Relaxed surfaces of MoPt5 (C2/m)

Miller indices refer to the conventional cell with roughly a = 4.8 Å, b = 8.4 Å, c = 4.8 Å, beta = 109.5°. A slab's termination, or an adsorbate's site, needn't be the most stable one. Unless it was free, the lattice is the bulk crystal's, which may come from another functional.

A (001) slab (2 Mo and 10 Pt atoms), relaxed in r2SCAN with the first 6 atoms held:
12
Lattice="4.8191 0 0 -2.4096 4.1762 0 0 0 21.3808" pbc="T T F"
Pt 1.65 0 6.05
Pt 3.988 1.351 6.068
Pt 1.578 2.825 6.068
Mo 3.18 0 8.307
Pt 0.77 1.385 8.307
Pt 3.18 2.791 8.307
Pt 2.408 1.36 10.545
Pt -0.002 2.816 10.545
Pt 4.806 0 10.59
Mo 1.663 0 12.698
Pt -0.786 1.404 12.846
Pt 1.623 2.772 12.846

A (001) slab (2 Mo and 10 Pt atoms), relaxed in r2SCAN with the first 6 atoms held:
12
Lattice="4.8191 0 0 -2.4096 4.1762 0 0 0 21.3808" pbc="T T F"
Pt 3.997 1.399 6.023
Pt 1.588 2.777 6.023
Mo 1.619 0 6.164
Pt 4.77 0 8.307
Pt 2.36 1.355 8.307
Pt -0.049 2.821 8.307
Pt 0.731 1.384 10.534
Pt 3.14 2.792 10.534
Mo 3.115 0 10.664
Pt 1.6 0 12.84
Pt 3.946 1.356 12.816
Pt 1.536 2.82 12.816

A (001) slab with H added as an adsorbate (1 H, 6 Mo and 30 Pt atoms), relaxed in r2SCAN with the first 18 atoms held:
37
Lattice="-7.2287 4.1762 0 -7.2287 -4.1762 0 0 0 21.3808" pbc="T T F"
Pt -12.808 0 6.05
Pt -7.988 0 6.05
Pt -3.169 0 6.05
Pt -8.06 -2.825 6.068
Pt -10.47 -1.351 6.068
Pt -5.651 -1.351 6.068
Pt -10.47 1.351 6.068
Pt -5.651 1.351 6.068
Pt -8.06 2.825 6.068
Pt -6.458 -2.791 8.307
Pt -8.868 -1.385 8.307
Pt -4.049 -1.385 8.307
Mo -11.278 0 8.307
Mo -6.458 0 8.307
Mo -1.639 0 8.307
Pt -8.868 1.385 8.307
Pt -4.049 1.385 8.307
Pt -6.458 2.791 8.307
Pt -12.056 -1.358 10.535
Pt -2.405 -1.361 10.548
Pt -7.228 1.359 10.538
Pt -7.239 -4.158 10.597
Pt -7.221 -1.351 10.554
Pt -9.649 -0.015 10.581
Pt -4.831 -0.015 10.609
Pt -12.048 1.356 10.562
Pt -2.405 1.351 10.553
Mo -12.758 -0.046 12.712
Mo -7.976 0.033 12.7
Mo -3.138 -0.006 12.712
Pt -10.427 -1.414 12.84
Pt -10.373 1.382 12.849
Pt -5.607 1.4 12.844
Pt -7.992 2.787 12.847
Pt -8.024 -2.752 12.902
Pt -5.537 -1.389 12.913
H -6.515 -2.546 13.866

A (001) slab with H added as an adsorbate (1 H, 6 Mo and 30 Pt atoms), relaxed in r2SCAN with the first 18 atoms held:
37
Lattice="-7.2287 4.1762 0 -7.2287 -4.1762 0 0 0 21.3808" pbc="T T F"
Pt -12.808 0 6.05
Pt -7.988 0 6.05
Pt -3.169 0 6.05
Pt -8.06 -2.825 6.068
Pt -10.47 -1.351 6.068
Pt -5.651 -1.351 6.068
Pt -10.47 1.351 6.068
Pt -5.651 1.351 6.068
Pt -8.06 2.825 6.068
Pt -6.458 -2.791 8.307
Pt -8.868 -1.385 8.307
Pt -4.049 -1.385 8.307
Mo -11.278 0 8.307
Mo -6.458 0 8.307
Mo -1.639 0 8.307
Pt -8.868 1.385 8.307
Pt -4.049 1.385 8.307
Pt -6.458 2.791 8.307
Pt -12.049 -1.351 10.543
Pt -2.399 -1.364 10.549
Pt -2.423 1.35 10.537
Pt -7.217 1.354 10.544
Pt -7.238 -4.166 10.588
Pt -7.209 -1.355 10.559
Pt -9.641 -0.01 10.586
Pt -4.824 -0.042 10.623
Pt -12.047 1.359 10.579
Mo -12.775 -0.024 12.713
Mo -7.958 0.002 12.704
Mo -3.127 0.005 12.706
Pt -8.019 -2.773 12.839
Pt -10.416 -1.407 12.845
Pt -10.356 1.388 12.849
Pt -5.584 1.39 12.841
Pt -7.971 2.783 12.852
Pt -5.57 -1.421 13.017
H -5.565 -1.66 14.552

A (001) slab with H added as an adsorbate (1 H, 6 Mo and 30 Pt atoms), relaxed in r2SCAN with the first 18 atoms held:
37
Lattice="-7.2287 4.1762 0 -7.2287 -4.1762 0 0 0 21.3808" pbc="T T F"
Pt -12.808 0 6.05
Pt -7.988 0 6.05
Pt -3.169 0 6.05
Pt -8.06 -2.825 6.068
Pt -10.47 -1.351 6.068
Pt -5.651 -1.351 6.068
Pt -10.47 1.351 6.068
Pt -5.651 1.351 6.068
Pt -8.06 2.825 6.068
Pt -6.458 -2.791 8.307
Pt -8.868 -1.385 8.307
Pt -4.049 -1.385 8.307
Mo -11.278 0 8.307
Mo -6.458 0 8.307
Mo -1.639 0 8.307
Pt -8.868 1.385 8.307
Pt -4.049 1.385 8.307
Pt -6.458 2.791 8.307
Pt -12.044 -1.361 10.544
Pt -7.236 -1.354 10.538
Pt -12.044 1.347 10.548
Pt -2.408 1.361 10.54
Pt -2.401 -1.346 10.558
Pt -9.649 0.021 10.6
Pt -4.827 -0.017 10.577
Pt -7.229 1.363 10.562
Pt -7.238 4.166 10.605
Mo -12.778 -0.005 12.707
Mo -7.944 -0.029 12.705
Mo -3.156 0.041 12.713
Pt -8.013 -2.771 12.846
Pt -10.405 -1.389 12.845
Pt -5.605 -1.414 12.837
Pt -5.555 1.38 12.842
Pt -10.408 1.413 12.902
Pt -7.936 2.772 12.929
H -9.422 2.487 13.915

A (001) slab with CO added as an adsorbate (1 C, 6 Mo, 1 O and 30 Pt atoms), relaxed in r2SCAN with the first 18 atoms held:
38
Lattice="-7.2287 4.1762 0 -7.2287 -4.1762 0 0 0 21.3808" pbc="T T F"
Pt -12.808 0 6.05
Pt -7.988 0 6.05
Pt -3.169 0 6.05
Pt -8.06 -2.825 6.068
Pt -10.47 -1.351 6.068
Pt -5.651 -1.351 6.068
Pt -10.47 1.351 6.068
Pt -5.651 1.351 6.068
Pt -8.06 2.825 6.068
Pt -6.458 -2.791 8.307
Pt -8.868 -1.385 8.307
Pt -4.049 -1.385 8.307
Mo -11.278 0 8.307
Mo -6.458 0 8.307
Mo -1.639 0 8.307
Pt -8.868 1.385 8.307
Pt -4.049 1.385 8.307
Pt -6.458 2.791 8.307
Pt -12.052 -1.354 10.534
Pt -4.837 -0.003 10.513
Pt -12.037 1.361 10.542
Pt -7.241 1.351 10.538
Pt -7.233 -4.161 10.595
Pt -7.252 -1.373 10.566
Pt -2.398 -1.343 10.567
Pt -9.655 -0.005 10.606
Pt -2.416 1.348 10.583
Mo -12.76 0.014 12.693
Mo -7.959 0.031 12.708
Pt -5.57 -1.4 12.828
Mo -3.194 0.003 12.813
Pt -5.574 1.384 12.816
Pt -7.954 2.759 12.843
Pt -10.43 -1.364 12.86
Pt -10.386 1.419 12.867
Pt -7.955 -2.74 12.971
C -2.031 0.633 14.425
O -1.885 0.691 15.584

A (001) slab with CO added as an adsorbate (1 C, 6 Mo, 1 O and 30 Pt atoms), relaxed in r2SCAN with the first 18 atoms held:
38
Lattice="-7.2287 4.1762 0 -7.2287 -4.1762 0 0 0 21.3808" pbc="T T F"
Pt -12.808 0 6.05
Pt -7.988 0 6.05
Pt -3.169 0 6.05
Pt -8.06 -2.825 6.068
Pt -10.47 -1.351 6.068
Pt -5.651 -1.351 6.068
Pt -10.47 1.351 6.068
Pt -5.651 1.351 6.068
Pt -8.06 2.825 6.068
Pt -6.458 -2.791 8.307
Pt -8.868 -1.385 8.307
Pt -4.049 -1.385 8.307
Mo -11.278 0 8.307
Mo -6.458 0 8.307
Mo -1.639 0 8.307
Pt -8.868 1.385 8.307
Pt -4.049 1.385 8.307
Pt -6.458 2.791 8.307
Pt -12.035 -1.352 10.549
Pt -7.226 -1.347 10.546
Pt -0.01 0.006 10.539
Pt -7.217 1.362 10.545
Pt -2.423 1.35 10.525
Pt -2.42 -1.364 10.561
Pt -9.641 0.009 10.597
Pt -4.836 -0.028 10.622
Pt -12.05 1.344 10.577
Mo -7.956 0.018 12.704
Mo -3.117 0.055 12.699
Pt -8.016 -2.776 12.825
Pt -10.405 -1.402 12.828
Mo -12.841 -0.035 12.792
Pt -7.97 2.788 12.85
Pt -5.592 -1.396 12.929
Pt -10.348 1.434 12.93
Pt -5.577 1.394 12.868
C -11.982 1.27 14.282
O -11.944 1.337 15.46

A (001) slab with CO added as an adsorbate (1 C, 6 Mo, 1 O and 30 Pt atoms), relaxed in r2SCAN with the first 18 atoms held:
38
Lattice="-7.2287 4.1762 0 -7.2287 -4.1762 0 0 0 21.3808" pbc="T T F"
Pt -12.808 0 6.05
Pt -7.988 0 6.05
Pt -3.169 0 6.05
Pt -8.06 -2.825 6.068
Pt -10.47 -1.351 6.068
Pt -5.651 -1.351 6.068
Pt -10.47 1.351 6.068
Pt -5.651 1.351 6.068
Pt -8.06 2.825 6.068
Pt -6.458 -2.791 8.307
Pt -8.868 -1.385 8.307
Pt -4.049 -1.385 8.307
Mo -11.278 0 8.307
Mo -6.458 0 8.307
Mo -1.639 0 8.307
Pt -8.868 1.385 8.307
Pt -4.049 1.385 8.307
Pt -6.458 2.791 8.307
Pt -12.041 -1.36 10.532
Pt -2.417 1.356 10.527
Pt -7.237 -4.155 10.575
Pt -2.415 -1.36 10.578
Pt -7.221 -1.342 10.56
Pt -9.641 0.041 10.623
Pt -4.829 -0.037 10.608
Pt -12.041 1.346 10.561
Pt -7.217 1.363 10.551
Mo -12.804 -0.069 12.694
Mo -7.943 0.005 12.724
Mo -3.095 0.081 12.704
Pt -8.005 -2.752 12.839
Pt -10.416 -1.384 12.837
Pt -5.567 1.389 12.852
Pt -7.952 2.797 12.85
Pt -5.583 -1.425 12.985
Pt -10.349 1.408 13.019
C -4.301 -1.973 14.449
O -4.274 -1.876 15.615

A (13-1) slab (4 Mo and 20 Pt atoms), relaxed in r2SCAN:
24
Lattice="5.5378 0 0 1.3871 7.2434 0 0 0 21.4646" pbc="T T F"
Pt 2.753 1.566 7.285
Pt 5.504 1.552 7.288
Pt 4.109 3.987 7.337
Pt 1.378 4.068 7.343
Pt 2.774 6.439 7.274
Mo 5.537 6.452 7.506
Pt 4.148 5.615 9.548
Pt 1.393 0.835 9.625
Pt 4.169 0.827 9.599
Mo 2.757 3.22 9.592
Pt 5.539 3.219 9.614
Pt 1.382 5.643 9.627
Pt 1.377 2.389 11.839
Pt 2.775 4.824 11.838
Mo 0.014 0.004 11.872
Pt 2.769 0.005 11.851
Pt 4.14 2.397 11.865
Pt 5.548 4.852 11.917
Mo 4.159 4.015 13.958
Pt 2.78 6.399 14.122
Pt 5.586 6.48 14.127
Pt 2.804 1.671 14.176
Pt 5.555 1.658 14.18
Pt 1.384 4.028 14.191

A (13-1) slab with H added as an adsorbate (1 H, 8 Mo and 40 Pt atoms), relaxed in r2SCAN with the first 24 atoms held:
49
Lattice="-4.1507 7.2434 0 -6.9248 -7.2434 0 0 0 21.4646" pbc="T T F"
Pt -6.959 -5.691 6.038
Pt -9.689 -0.804 6.024
Pt -4.151 -0.804 6.024
Pt -8.322 1.566 6.035
Pt -5.571 1.552 6.038
Pt -2.784 1.566 6.035
Pt -8.353 -3.256 6.087
Pt -5.547 -3.175 6.093
Pt -6.966 3.987 6.087
Pt -4.16 4.068 6.093
Mo -6.926 -0.791 6.256
Mo -1.388 -0.791 6.256
Mo -4.168 -4.024 8.342
Pt -8.315 -1.628 8.298
Pt -2.777 -1.628 8.298
Pt -6.907 0.827 8.349
Pt -1.369 0.827 8.349
Mo -2.781 3.22 8.342
Pt -6.924 -4.025 8.364
Pt -5.542 -1.6 8.377
Pt -9.682 0.835 8.375
Pt -4.144 0.835 8.375
Pt -5.537 3.219 8.364
Pt -4.155 5.643 8.377
Pt -5.537 -4.825 10.587
Pt -9.669 -2.406 10.588
Pt -4.158 -2.408 10.612
Mo -11.052 0.023 10.625
Pt -8.299 0.024 10.591
Mo -5.519 0.014 10.622
Pt -2.764 0.019 10.597
Pt -6.931 2.414 10.611
Pt -4.152 2.406 10.585
Pt -1.391 2.41 10.612
Pt -6.896 -2.383 10.682
Pt -5.526 4.87 10.664
Mo -8.311 -3.225 12.706
Mo -6.899 4.038 12.703
Pt -6.899 -5.572 12.919
Pt -9.675 -0.828 12.866
Pt -4.135 -0.812 12.871
Pt -6.875 -0.722 12.874
Pt -1.33 -0.744 12.879
Pt -8.262 1.699 12.918
Pt -5.511 1.685 12.922
Pt -2.731 1.698 12.925
Pt -4.147 4.058 12.942
Pt -5.545 -3.172 13.065
H -5.531 -3.276 14.608

A (13-1) slab with H added as an adsorbate (1 H, 8 Mo and 40 Pt atoms), relaxed in r2SCAN with the first 24 atoms held:
49
Lattice="-4.1507 7.2434 0 -6.9248 -7.2434 0 0 0 21.4646" pbc="T T F"
Pt -6.959 -5.691 6.038
Pt -9.689 -0.804 6.024
Pt -4.151 -0.804 6.024
Pt -8.322 1.566 6.035
Pt -5.571 1.552 6.038
Pt -2.784 1.566 6.035
Pt -8.353 -3.256 6.087
Pt -5.547 -3.175 6.093
Pt -6.966 3.987 6.087
Pt -4.16 4.068 6.093
Mo -6.926 -0.791 6.256
Mo -1.388 -0.791 6.256
Mo -4.168 -4.024 8.342
Pt -8.315 -1.628 8.298
Pt -2.777 -1.628 8.298
Pt -6.907 0.827 8.349
Pt -1.369 0.827 8.349
Mo -2.781 3.22 8.342
Pt -6.924 -4.025 8.364
Pt -5.542 -1.6 8.377
Pt -9.682 0.835 8.375
Pt -4.144 0.835 8.375
Pt -5.537 3.219 8.364
Pt -4.155 5.643 8.377
Pt -5.542 -4.85 10.593
Pt -9.681 -2.411 10.589
Pt -4.151 -2.416 10.596
Mo -11.056 0.014 10.622
Pt -8.298 0.02 10.609
Mo -5.519 0.014 10.62
Pt -2.763 0.013 10.599
Pt -6.939 2.404 10.624
Pt -4.157 2.397 10.587
Pt -1.397 2.408 10.608
Pt -6.901 -2.389 10.675
Pt -5.525 4.859 10.658
Mo -8.307 -3.241 12.705
Mo -6.88 4.041 12.699
Pt -6.932 -5.601 12.912
Pt -9.688 -0.849 12.871
Pt -4.15 -0.828 12.868
Pt -1.347 -0.777 12.879
Pt -6.884 -0.745 12.875
Pt -5.518 1.663 12.93
Pt -2.744 1.686 12.924
Pt -5.582 -3.175 13.004
Pt -8.273 1.641 12.982
Pt -4.161 4.035 12.956
H -4.553 -4.197 13.992

A (13-1) slab with H added as an adsorbate (1 H, 8 Mo and 40 Pt atoms), relaxed in r2SCAN with the first 24 atoms held:
49
Lattice="-4.1507 7.2434 0 -6.9248 -7.2434 0 0 0 21.4646" pbc="T T F"
Pt -6.959 -5.691 6.038
Pt -9.689 -0.804 6.024
Pt -4.151 -0.804 6.024
Pt -8.322 1.566 6.035
Pt -5.571 1.552 6.038
Pt -2.784 1.566 6.035
Pt -8.353 -3.256 6.087
Pt -5.547 -3.175 6.093
Pt -6.966 3.987 6.087
Pt -4.16 4.068 6.093
Mo -6.926 -0.791 6.256
Mo -1.388 -0.791 6.256
Mo -4.168 -4.024 8.342
Pt -8.315 -1.628 8.298
Pt -2.777 -1.628 8.298
Pt -6.907 0.827 8.349
Pt -1.369 0.827 8.349
Mo -2.781 3.22 8.342
Pt -6.924 -4.025 8.364
Pt -5.542 -1.6 8.377
Pt -9.682 0.835 8.375
Pt -4.144 0.835 8.375
Pt -5.537 3.219 8.364
Pt -4.155 5.643 8.377
Pt -5.532 -4.834 10.582
Pt -9.675 -2.402 10.577
Pt -4.171 -2.409 10.607
Mo -11.049 0.018 10.634
Pt -8.301 0.021 10.595
Mo -5.523 0.015 10.616
Pt -2.754 0.016 10.593
Pt -6.927 2.414 10.61
Pt -4.148 2.403 10.588
Pt -1.384 2.413 10.613
Pt -6.926 -2.38 10.687
Pt -5.523 4.861 10.674
Mo -8.333 -3.25 12.739
Mo -6.934 4.04 12.702
Pt -6.879 -5.619 12.895
Pt -9.654 -0.842 12.867
Pt -4.11 -0.799 12.874
Pt -1.322 -0.78 12.89
Pt -6.837 -0.688 12.861
Pt -8.24 1.686 12.926
Pt -5.503 1.708 12.937
Pt -2.718 1.676 12.924
Pt -5.495 -3.167 13.007
Pt -4.092 4.046 12.959
H -6.784 -3.265 14.077

A (13-1) slab with CO added as an adsorbate (1 C, 8 Mo, 1 O and 40 Pt atoms), relaxed in r2SCAN with the first 24 atoms held:
50
Lattice="-4.1507 7.2434 0 -6.9248 -7.2434 0 0 0 21.4646" pbc="T T F"
Pt -6.959 -5.691 6.038
Pt -9.689 -0.804 6.024
Pt -4.151 -0.804 6.024
Pt -8.322 1.566 6.035
Pt -5.571 1.552 6.038
Pt -2.784 1.566 6.035
Pt -8.353 -3.256 6.087
Pt -5.547 -3.175 6.093
Pt -6.966 3.987 6.087
Pt -4.16 4.068 6.093
Mo -6.926 -0.791 6.256
Mo -1.388 -0.791 6.256
Mo -4.168 -4.024 8.342
Pt -8.315 -1.628 8.298
Pt -2.777 -1.628 8.298
Pt -6.907 0.827 8.349
Pt -1.369 0.827 8.349
Mo -2.781 3.22 8.342
Pt -6.924 -4.025 8.364
Pt -5.542 -1.6 8.377
Pt -9.682 0.835 8.375
Pt -4.144 0.835 8.375
Pt -5.537 3.219 8.364
Pt -4.155 5.643 8.377
Pt -5.546 -4.844 10.584
Pt -6.919 -2.385 10.641
Pt -4.134 -2.408 10.585
Mo -11.06 0.01 10.624
Pt -8.303 0.013 10.597
Mo -5.513 0.013 10.619
Pt -2.754 0.028 10.629
Pt -6.935 2.413 10.605
Pt -4.154 2.388 10.587
Pt -1.408 2.4 10.632
Pt -2.772 4.82 10.607
Pt -5.498 4.845 10.692
Mo -8.237 -3.18 12.692
Mo -6.936 4.003 12.707
Pt -6.91 -5.578 12.927
Pt -5.544 -3.201 12.949
Pt -9.694 -0.829 12.87
Pt -6.89 -0.789 12.875
Pt -4.153 -0.848 12.868
Pt -1.349 -0.757 12.884
Pt -5.577 1.625 12.905
Pt -8.294 1.685 12.915
Pt -2.745 1.657 13.071
Pt -4.185 4.045 13.103
C -3.361 2.904 14.532
O -3.276 2.901 15.698

A (13-1) slab with CO added as an adsorbate (1 C, 8 Mo, 1 O and 40 Pt atoms), relaxed in r2SCAN with the first 24 atoms held:
50
Lattice="-4.1507 7.2434 0 -6.9248 -7.2434 0 0 0 21.4646" pbc="T T F"
Pt -6.959 -5.691 6.038
Pt -9.689 -0.804 6.024
Pt -4.151 -0.804 6.024
Pt -8.322 1.566 6.035
Pt -5.571 1.552 6.038
Pt -2.784 1.566 6.035
Pt -8.353 -3.256 6.087
Pt -5.547 -3.175 6.093
Pt -6.966 3.987 6.087
Pt -4.16 4.068 6.093
Mo -6.926 -0.791 6.256
Mo -1.388 -0.791 6.256
Mo -4.168 -4.024 8.342
Pt -8.315 -1.628 8.298
Pt -2.777 -1.628 8.298
Pt -6.907 0.827 8.349
Pt -1.369 0.827 8.349
Mo -2.781 3.22 8.342
Pt -6.924 -4.025 8.364
Pt -5.542 -1.6 8.377
Pt -9.682 0.835 8.375
Pt -4.144 0.835 8.375
Pt -5.537 3.219 8.364
Pt -4.155 5.643 8.377
Pt -5.534 -4.837 10.581
Pt -9.691 -2.411 10.593
Pt -4.148 -2.407 10.583
Mo -11.064 0.01 10.635
Pt -8.302 0.015 10.598
Pt -2.765 0.008 10.598
Pt -6.93 2.405 10.593
Pt -4.156 2.403 10.587
Pt -1.391 2.41 10.608
Pt -6.908 -2.374 10.669
Mo -5.51 0.021 10.655
Pt -5.528 4.862 10.667
Mo -8.305 -3.221 12.705
Mo -6.912 4.033 12.797
Pt -6.901 -5.574 12.918
Pt -5.561 -3.197 12.937
Pt -9.666 -0.836 12.88
Pt -4.155 -0.823 12.867
Pt -6.88 -0.745 12.889
Pt -1.314 -0.741 12.873
Pt -8.276 1.676 12.905
Pt -5.514 1.669 12.921
Pt -2.723 1.678 12.918
Pt -4.103 4.035 12.95
C -6.824 4.259 14.81
O -6.774 4.37 15.948

A (100) slab with CO added as an adsorbate (1 C, 8 Mo, 1 O and 40 Pt atoms), relaxed in r2SCAN with the first 24 atoms held:
50
Lattice="-9.6423 0 0 -4.8211 -8.3524 0 0 0 21.378" pbc="T T F"
Pt -12.071 -6.991 6
Pt -7.25 -6.991 6
Pt -9.673 -5.583 6.045
Pt -4.852 -5.583 6.045
Pt -12.033 -4.176 6.02
Pt -7.212 -4.176 6.02
Pt -9.673 -2.769 6.045
Pt -4.852 -2.769 6.045
Pt -7.25 -1.361 6
Pt -2.429 -1.361 6
Mo -4.874 0 6.213
Mo -0.053 0 6.213
Mo -10.501 -4.176 8.195
Mo -5.68 -4.176 8.195
Pt -10.475 -6.975 8.337
Pt -5.654 -6.975 8.337
Pt -8.076 -5.52 8.322
Pt -3.255 -5.52 8.322
Pt -8.076 -2.832 8.322
Pt -3.255 -2.832 8.322
Pt -5.654 -1.378 8.337
Pt -0.832 -1.378 8.337
Pt -8.043 0 8.263
Pt -3.221 0 8.263
Pt -11.27 -5.555 10.535
Pt -6.459 -5.556 10.543
Pt -6.459 -2.796 10.543
Pt -1.628 -2.798 10.534
Pt -13.672 -7.005 10.552
Pt -8.856 -7.006 10.56
Pt -8.899 -4.176 10.613
Pt -4.068 -4.176 10.581
Pt -8.856 -1.346 10.56
Pt -4.03 -1.347 10.552
Mo -11.249 -8.342 10.692
Mo -1.607 -0.011 10.692
Mo -7.253 -4.176 12.662
Pt -12.083 -6.953 12.821
Pt -7.268 -6.953 12.831
Mo -2.451 -4.177 12.752
Pt -7.268 -1.4 12.831
Pt -2.44 -1.4 12.821
Pt -4.906 -8.349 12.862
Pt -9.652 -5.545 12.882
Pt -4.886 -5.539 12.857
Pt -9.653 -2.808 12.882
Pt -4.886 -2.812 12.856
Pt -4.906 -0.004 12.862
C -11.983 -4.18 14.772
O -11.943 -4.182 15.916
